Relaxed structures from a DFT study of Ag on W's site at the 1/2⟨111⟩ edge dislocation in W (Im-3m)

They can include metastable forms and reference structures, such as a clean host or a free molecule. Learned potentials proposed many of the starting structures, and made any amorphous part.

The defect in the dipole's cell (AgW608), relaxed in PBEsol with the first 430 atoms held:
609
Lattice="39.8148 0 0 0.4843 31.2347 -2.5757 0 0 7.7272" pbc="T T T"
W 19.298 15.622 -1.289
W 0.711 15.689 -1.291
W 3.355 15.82 -1.294
W 16.659 15.759 -1.286
W 6.01 15.929 -1.294
W 14.012 15.882 -1.284
W 8.679 15.984 -1.291
W 11.351 15.967 -1.287
W 0.592 20.234 -1.29
W 19.429 20.182 -1.291
W 3.272 20.339 -1.292
W 16.762 20.297 -1.286
W 5.967 20.417 -1.292
W 11.377 20.444 -1.288
W 14.076 20.389 -1.286
W 8.672 20.455 -1.29
W 3.152 24.807 -1.289
W 16.925 24.777 -1.291
W 5.909 24.88 -1.291
W 8.663 24.918 -1.29
W 11.415 24.911 -1.289
W 14.168 24.861 -1.289
W 40.011 29.091 -1.287
W 3.028 29.21 -1.289
W 17.08 29.177 -1.29
W 5.849 29.31 -1.29
W 14.257 29.289 -1.29
W 8.653 29.368 -1.291
W 11.45 29.361 -1.29
W 5.374 9.097 -0.057
W 7.901 9.272 -0.063
W 0.574 0.068 -0.001
W 17.627 0.074 -0.002
W 3.426 0.197 -0.001
W 14.772 0.211 -0.003
W 6.273 0.311 -0.003
W 11.928 0.324 0
W 9.102 0.365 -0.002
W 26.237 4.12 -0.001
W 29.012 4.095 0
W 31.789 4.123 0.001
W 23.455 4.192 0
W 34.573 4.195 0
W 20.657 4.295 0.002
W 37.372 4.295 -0.003
W 0.37 4.408 -0.006
W 17.84 4.415 0.005
W 3.21 4.536 -0.01
W 14.991 4.553 0.006
W 6.105 4.687 -0.01
W 12.079 4.715 -0.001
W 9.093 4.819 0
W 23.569 8.638 -0.002
W 26.292 8.576 -0.002
W 29.019 8.553 -0.001
W 31.748 8.574 0.001
W 34.474 8.634 0.002
W 20.855 8.729 0.001
W 37.193 8.722 -0.002
W 18.154 8.838 0.008
W 39.901 8.827 -0.008
W 2.76 8.949 -0.023
W 15.489 8.968 0.026
W 10.375 9.293 0.041
W 29.024 13.022 -0.001
W 31.713 13.048 0.002
W 23.664 13.137 -0.005
W 26.338 13.055 -0.004
W 34.39 13.124 0.003
W 37.052 13.234 0.002
W 21.007 13.252 -0.003
W 18.364 13.384 -0.001
W 39.701 13.363 0
W 2.523 13.502 -0.004
W 15.731 13.528 0.002
W 5.157 13.643 -0.005
W 7.801 13.742 -0.004
W 13.098 13.666 0.002
W 10.452 13.753 0
W 18.472 17.949 0.001
W 39.592 17.923 -0.003
W 2.43 18.047 -0.005
W 5.097 18.148 -0.005
W 15.82 18.071 0.002
W 7.779 18.21 -0.003
W 10.468 18.217 0
W 13.151 18.166 0.002
W 18.644 22.481 -0.005
W 2.308 22.552 -0.002
W 5.031 22.632 -0.004
W 15.933 22.578 -0.001
W 7.758 22.681 -0.003
W 10.486 22.687 -0.001
W 13.212 22.651 0
W 18.875 26.91 -0.005
W 2.158 26.983 0
W 16.072 27.02 -0.002
W 4.952 27.076 -0.002
W 7.733 27.134 -0.003
W 10.508 27.145 -0.002
W 13.285 27.104 -0.001
W 38.972 31.217 -0.001
W 12.895 9.13 0.063
W 7.845 6.914 1.249
W 22.458 2.027 1.288
W 36.509 2.071 1.286
W 19.623 2.152 1.289
W 39.346 2.193 1.285
W 2.385 2.325 1.284
W 16.77 2.29 1.288
W 13.895 2.44 1.286
W 5.261 2.468 1.286
W 8.141 2.579 1.282
W 11.014 2.568 1.288
W 28.098 6.325 1.287
W 30.85 6.332 1.288
W 22.591 6.436 1.289
W 25.346 6.362 1.287
W 33.605 6.383 1.288
W 19.829 6.534 1.292
W 36.365 6.465 1.286
W 17.058 6.646 1.3
W 39.13 6.564 1.281
W 2.091 6.674 1.271
W 4.908 6.789 1.259
W 14.248 6.765 1.31
W 11.331 6.902 1.325
W 25.418 10.831 1.284
W 28.12 10.79 1.286
W 30.826 10.796 1.288
W 33.528 10.847 1.29
W 22.728 10.913 1.284
W 36.219 10.936 1.29
W 20.054 11.022 1.287
W 38.894 11.047 1.287
W 17.401 11.149 1.293
W 1.731 11.175 1.279
W 4.355 11.326 1.27
W 14.775 11.3 1.302
W 6.958 11.479 1.267
W 9.565 11.543 1.288
W 12.173 11.461 1.306
W 22.818 15.442 1.283
W 36.124 15.464 1.291
W 20.178 15.576 1.285
W 38.766 15.598 1.287
W 1.592 15.734 1.284
W 17.539 15.714 1.289
W 14.896 15.844 1.292
W 4.239 15.86 1.281
W 12.24 15.945 1.29
W 6.899 15.955 1.283
W 9.57 15.986 1.287
W 1.483 20.271 1.284
W 17.653 20.261 1.288
W 4.169 20.369 1.283
W 6.868 20.435 1.285
W 12.278 20.431 1.289
W 14.973 20.361 1.29
W 9.574 20.457 1.287
W 1.309 24.746 1.289
W 17.845 24.745 1.283
W 4.072 24.835 1.286
W 15.086 24.836 1.286
W 6.828 24.898 1.285
W 9.58 24.921 1.286
W 12.332 24.899 1.287
W 1.141 29.131 1.288
W 18.025 29.135 1.285
W 3.97 29.246 1.286
W 6.786 29.336 1.285
W 12.383 29.343 1.285
W 15.196 29.255 1.286
W 9.586 29.374 1.285
W 3.644 8.994 2.544
W 6.228 9.16 2.504
W 8.746 9.3 2.54
W 18.579 0.028 2.575
W 1.525 0.112 2.575
W 4.377 0.238 2.574
W 15.724 0.166 2.573
W 7.218 0.338 2.571
W 12.874 0.291 2.574
W 10.042 0.362 2.574
W 27.163 4.106 2.575
W 29.937 4.099 2.576
W 32.716 4.143 2.576
W 24.384 4.164 2.575
W 35.505 4.226 2.575
W 21.591 4.258 2.577
W 38.308 4.331 2.572
W 1.313 4.449 2.568
W 18.781 4.373 2.579
W 15.946 4.505 2.583
W 4.167 4.583 2.566
W 7.089 4.737 2.574
W 13.058 4.661 2.581
W 10.076 4.81 2.566
W 24.476 8.614 2.573
W 27.2 8.563 2.574
W 29.928 8.555 2.576
W 32.656 8.59 2.577
W 21.758 8.696 2.575
W 35.381 8.661 2.577
W 19.052 8.8 2.581
W 38.098 8.755 2.572
W 0.982 8.865 2.564
W 16.375 8.921 2.593
W 13.754 9.07 2.625
W 11.222 9.255 2.642
W 27.232 13.038 2.573
W 29.921 13.024 2.576
W 24.554 13.105 2.571
W 32.607 13.068 2.578
W 21.891 13.211 2.572
W 35.28 13.158 2.579
W 19.244 13.339 2.574
W 37.936 13.276 2.577
W 0.766 13.408 2.574
W 16.608 13.479 2.577
W 3.401 13.55 2.571
W 13.976 13.623 2.578
W 6.037 13.683 2.571
W 11.336 13.732 2.577
W 8.685 13.758 2.573
W 19.353 17.905 2.576
W 0.66 17.966 2.572
W 16.705 18.033 2.577
W 3.317 18.084 2.57
W 14.043 18.138 2.578
W 5.99 18.174 2.571
W 8.675 18.219 2.573
W 11.364 18.205 2.576
W 16.838 22.548 2.574
W 3.215 22.581 2.572
W 14.12 22.63 2.576
W 5.939 22.653 2.572
W 8.667 22.688 2.573
W 11.395 22.68 2.575
W 3.09 27.016 2.574
W 17.005 26.986 2.572
W 5.88 27.1 2.573
W 8.658 27.144 2.573
W 11.433 27.137 2.574
W 14.212 27.08 2.574
W 20.015 31.216 2.575
W 3.022 6.712 3.841
W 5.87 6.835 3.829
W 5.223 11.382 3.842
W 7.826 11.514 3.846
W 20.57 2.109 3.864
W 37.454 2.111 3.861
W 0.48 2.236 3.86
W 17.724 2.243 3.864
W 3.342 2.372 3.86
W 14.856 2.39 3.862
W 6.223 2.512 3.862
W 11.973 2.532 3.86
W 9.099 2.584 3.859
W 26.263 6.345 3.862
W 29.015 6.322 3.863
W 31.768 6.345 3.864
W 23.51 6.408 3.863
W 34.524 6.407 3.863
W 20.75 6.499 3.866
W 37.286 6.497 3.86
W 0.238 6.599 3.854
W 17.984 6.607 3.872
W 15.193 6.724 3.884
W 8.96 6.919 3.85
W 12.319 6.864 3.899
W 26.318 10.813 3.861
W 29.022 10.786 3.862
W 31.728 10.808 3.864
W 23.624 10.882 3.859
W 34.427 10.874 3.866
W 20.943 10.983 3.861
W 37.113 10.971 3.865
W 18.283 11.105 3.866
W 39.78 11.088 3.86
W 2.609 11.222 3.852
W 15.648 11.246 3.874
W 13.041 11.413 3.883
W 10.437 11.53 3.874
W 21.058 15.53 3.86
W 37.005 15.508 3.865
W 39.646 15.643 3.862
W 18.419 15.668 3.863
W 2.473 15.778 3.858
W 15.778 15.802 3.867
W 5.124 15.897 3.857
W 13.127 15.916 3.867
W 7.788 15.974 3.86
W 10.46 15.981 3.864
W 18.542 20.222 3.863
W 2.377 20.306 3.859
W 15.868 20.331 3.865
W 5.068 20.395 3.859
W 7.77 20.447 3.861
W 13.178 20.412 3.865
W 10.476 20.453 3.863
W 2.231 24.778 3.863
W 16.005 24.808 3.861
W 4.99 24.859 3.861
W 7.746 24.911 3.861
W 10.498 24.919 3.862
W 13.25 24.882 3.862
W 18.971 29.092 3.86
W 2.086 29.171 3.863
W 16.137 29.217 3.861
W 4.91 29.28 3.861
W 13.319 29.319 3.861
W 7.72 29.356 3.861
W 10.518 29.371 3.861
W 16.676 0.12 5.149
W 5.325 0.277 5.149
W 13.822 0.253 5.149
W 8.161 0.356 5.148
W 36.438 4.259 5.149
W 39.246 4.369 5.146
W 2.259 4.491 5.142
W 5.133 4.634 5.141
W 11.078 4.768 5.137
W 25.384 8.593 5.149
W 39.001 8.79 5.146
W 1.873 8.905 5.135
W 4.513 9.043 5.108
W 7.064 9.223 5.073
W 28.128 13.027 5.149
W 25.445 13.078 5.147
W 22.777 13.173 5.147
W 20.125 13.295 5.148
W 1.645 13.455 5.149
W 4.278 13.598 5.146
W 6.918 13.717 5.147
W 38.711 17.879 5.149
W 1.544 18.008 5.147
W 4.206 18.118 5.146
W 6.884 18.195 5.147
W 17.742 22.515 5.148
W 4.122 22.608 5.147
W 6.848 22.669 5.148
W 17.939 26.949 5.147
W 6.806 27.119 5.148
W 9.583 27.148 5.149
W 15.141 27.052 5.149
W 39.438 0.025 5.15
W 2.475 0.155 5.151
W 10.984 0.347 5.151
W 25.311 4.14 5.151
W 28.088 4.098 5.151
W 30.863 4.108 5.152
W 22.524 4.224 5.152
W 33.644 4.167 5.151
W 19.72 4.334 5.154
W 16.896 4.459 5.158
W 14.028 4.606 5.156
W 8.095 4.783 5.159
W 28.11 8.556 5.15
W 30.838 8.562 5.152
W 33.565 8.611 5.153
W 22.663 8.666 5.15
W 36.287 8.69 5.151
W 19.952 8.763 5.154
W 17.263 8.878 5.163
W 14.616 9.017 5.187
W 12.057 9.2 5.225
W 9.556 9.3 5.156
W 30.817 13.033 5.152
W 33.499 13.094 5.154
W 36.167 13.195 5.154
W 38.819 13.319 5.152
W 17.486 13.431 5.151
W 14.854 13.577 5.154
W 12.218 13.703 5.154
W 9.568 13.762 5.15
W 20.233 17.86 5.15
W 17.589 17.992 5.153
W 14.932 18.106 5.154
W 9.572 18.221 5.15
W 12.259 18.189 5.153
W 1.403 22.52 5.151
W 15.027 22.606 5.151
W 9.577 22.69 5.15
W 12.304 22.668 5.151
W 1.223 26.947 5.152
W 4.022 27.047 5.15
W 12.358 27.123 5.15
W 20.968 31.17 5.151
W 35.567 2.032 6.438
W 21.515 2.067 6.44
W 18.675 2.197 6.44
W 38.399 2.151 6.436
W 1.431 2.28 6.436
W 15.814 2.339 6.439
W 4.301 2.42 6.437
W 12.933 2.49 6.436
W 7.182 2.55 6.436
W 10.057 2.582 6.439
W 27.181 6.332 6.438
W 29.933 6.325 6.439
W 24.428 6.383 6.439
W 32.686 6.362 6.44
W 35.444 6.435 6.438
W 21.671 6.467 6.441
W 38.208 6.53 6.435
W 1.163 6.636 6.426
W 18.907 6.569 6.446
W 3.961 6.749 6.413
W 6.849 6.882 6.393
W 27.219 10.799 6.437
W 29.924 10.788 6.439
W 32.629 10.825 6.441
W 21.835 10.947 6.436
W 24.52 10.855 6.435
W 35.324 10.903 6.442
W 38.005 11.008 6.439
W 0.849 11.131 6.433
W 19.167 11.063 6.44
W 16.523 11.196 6.447
W 3.483 11.273 6.424
W 6.089 11.435 6.417
W 8.694 11.537 6.429
W 21.938 15.485 6.435
W 37.886 15.553 6.44
W 16.128 6.685 6.456
W 13.293 6.811 6.466
W 10.273 6.922 6.451
W 13.906 11.357 6.457
W 11.304 11.501 6.455
W 28.163 24.266 -1.357
W 27.299 19.749 -1.305
W 29.905 19.706 -1.278
W 32.512 19.802 -1.265
W 24.693 19.892 -1.309
W 22.074 20.048 -1.298
W 35.119 19.964 -1.274
W 37.751 20.109 -1.284
W 25.267 24.436 -1.323
W 34.639 24.489 -1.267
W 22.456 24.559 -1.307
W 37.437 24.605 -1.275
W 0.389 24.713 -1.285
W 19.686 24.674 -1.297
W 28.526 28.654 -1.296
W 31.411 28.682 -1.288
W 25.654 28.759 -1.287
W 34.293 28.818 -1.286
W 22.773 28.91 -1.291
W 19.918 29.048 -1.291
W 37.163 28.962 -1.286
W 31.768 24.362 -1.241
W 26.545 22.054 -0.071
W 26.381 17.544 -0.005
W 29.029 17.485 0
W 31.68 17.523 0.003
W 34.32 17.64 0.003
W 23.744 17.668 -0.005
W 21.112 17.813 -0.002
W 36.953 17.784 0.001
W 29.038 21.959 -0.01
W 23.979 22.225 -0.034
W 34.096 22.187 0.041
W 36.729 22.334 0.015
W 21.332 22.366 -0.013
W 39.413 22.451 0.004
W 27.499 26.474 0.008
W 30.527 26.498 -0.041
W 24.549 26.648 -0.01
W 33.466 26.606 0.013
W 36.336 26.749 0.008
W 21.691 26.787 -0.009
W 39.166 26.874 0.003
W 27.608 30.896 -0.002
W 30.432 30.879 0.003
W 24.768 30.995 -0.001
W 33.266 30.96 0
W 21.916 31.126 0
W 36.118 31.086 -0.002
W 31.548 22.013 0.073
W 26.22 24.379 1.25
W 25.277 1.926 1.287
W 28.079 1.87 1.288
W 30.874 1.886 1.288
W 33.684 1.96 1.289
W 25.47 15.329 1.282
W 28.136 15.264 1.284
W 30.807 15.269 1.29
W 33.473 15.344 1.293
W 28.167 19.727 1.27
W 30.776 19.735 1.307
W 25.56 19.834 1.266
W 33.382 19.849 1.309
W 22.95 19.997 1.275
W 35.995 20.013 1.298
W 20.314 20.138 1.283
W 38.634 20.152 1.289
Ag 29.496 24.345 1.282
W 32.752 24.388 1.324
W 23.392 24.521 1.264
W 35.575 24.529 1.309
W 20.606 24.636 1.277
W 38.361 24.642 1.296
W 26.607 28.721 1.28
W 29.49 28.651 1.288
W 32.374 28.727 1.296
W 23.728 28.863 1.284
W 35.253 28.869 1.29
W 20.866 29.003 1.285
W 38.115 29.006 1.289
W 27.391 21.998 2.508
W 24.849 22.173 2.531
W 27.263 17.514 2.572
W 29.913 17.487 2.575
W 24.622 17.623 2.57
W 32.562 17.556 2.579
W 35.199 17.687 2.579
W 21.99 17.765 2.573
W 37.833 17.831 2.575
W 29.898 21.962 2.597
W 32.397 22.068 2.646
W 34.969 22.238 2.607
W 22.223 22.323 2.558
W 19.544 22.442 2.569
W 37.623 22.376 2.585
W 0.501 22.486 2.578
W 28.452 26.489 2.616
W 31.478 26.48 2.568
W 25.51 26.598 2.562
W 22.639 26.743 2.565
W 34.428 26.656 2.585
W 37.284 26.792 2.582
W 19.81 26.871 2.57
W 40.102 26.911 2.578
W 28.552 30.877 2.573
W 31.376 30.899 2.578
W 25.718 30.955 2.576
W 34.218 31.001 2.576
W 22.868 31.082 2.576
W 37.069 31.129 2.574
W 26.43 19.789 3.84
W 23.825 19.948 3.848
W 27.204 24.354 3.814
W 24.328 24.481 3.84
W 21.53 24.598 3.847
W 26.212 1.901 3.863
W 29.01 1.869 3.864
W 31.808 1.904 3.864
W 23.399 1.991 3.863
W 34.623 1.995 3.864
W 26.358 15.302 3.857
W 29.026 15.258 3.862
W 31.697 15.287 3.867
W 23.702 15.402 3.858
W 34.358 15.381 3.869
W 29.039 19.702 3.855
W 31.643 19.76 3.881
W 34.25 19.907 3.883
W 21.196 20.094 3.856
W 36.872 20.063 3.871
W 39.52 20.194 3.863
W 30.812 24.27 3.934
W 33.701 24.445 3.896
W 36.51 24.567 3.88
W 18.765 24.709 3.857
W 39.282 24.678 3.869
W 27.569 28.676 3.864
W 30.454 28.656 3.871
W 24.688 28.811 3.861
W 33.327 28.766 3.863
W 36.209 28.916 3.865
W 21.819 28.958 3.86
W 39.063 29.049 3.865
W 28.145 17.493 5.148
W 25.501 17.582 5.147
W 22.867 17.718 5.146
W 28.227 21.944 5.088
W 25.708 22.122 5.096
W 23.105 22.277 5.126
W 20.441 22.404 5.141
W 23.588 26.698 5.141
W 20.75 26.83 5.144
W 35.167 31.042 5.15
W 30.797 17.499 5.155
W 33.441 17.597 5.154
W 36.076 17.736 5.155
W 30.713 21.954 5.223
W 33.236 22.136 5.205
W 35.845 22.289 5.174
W 38.515 22.414 5.159
W 29.488 26.383 5.151
W 26.482 26.536 5.152
W 32.494 26.544 5.151
W 35.388 26.706 5.16
W 38.225 26.834 5.156
W 26.662 30.925 5.15
W 29.492 30.868 5.151
W 32.322 30.929 5.153
W 23.819 31.037 5.153
W 38.021 31.173 5.15
W 27.146 1.883 6.44
W 29.941 1.872 6.44
W 32.744 1.93 6.44
W 24.338 1.957 6.438
W 27.246 15.278 6.435
W 29.917 15.26 6.439
W 32.585 15.314 6.444
W 24.585 15.364 6.432
W 35.241 15.42 6.443
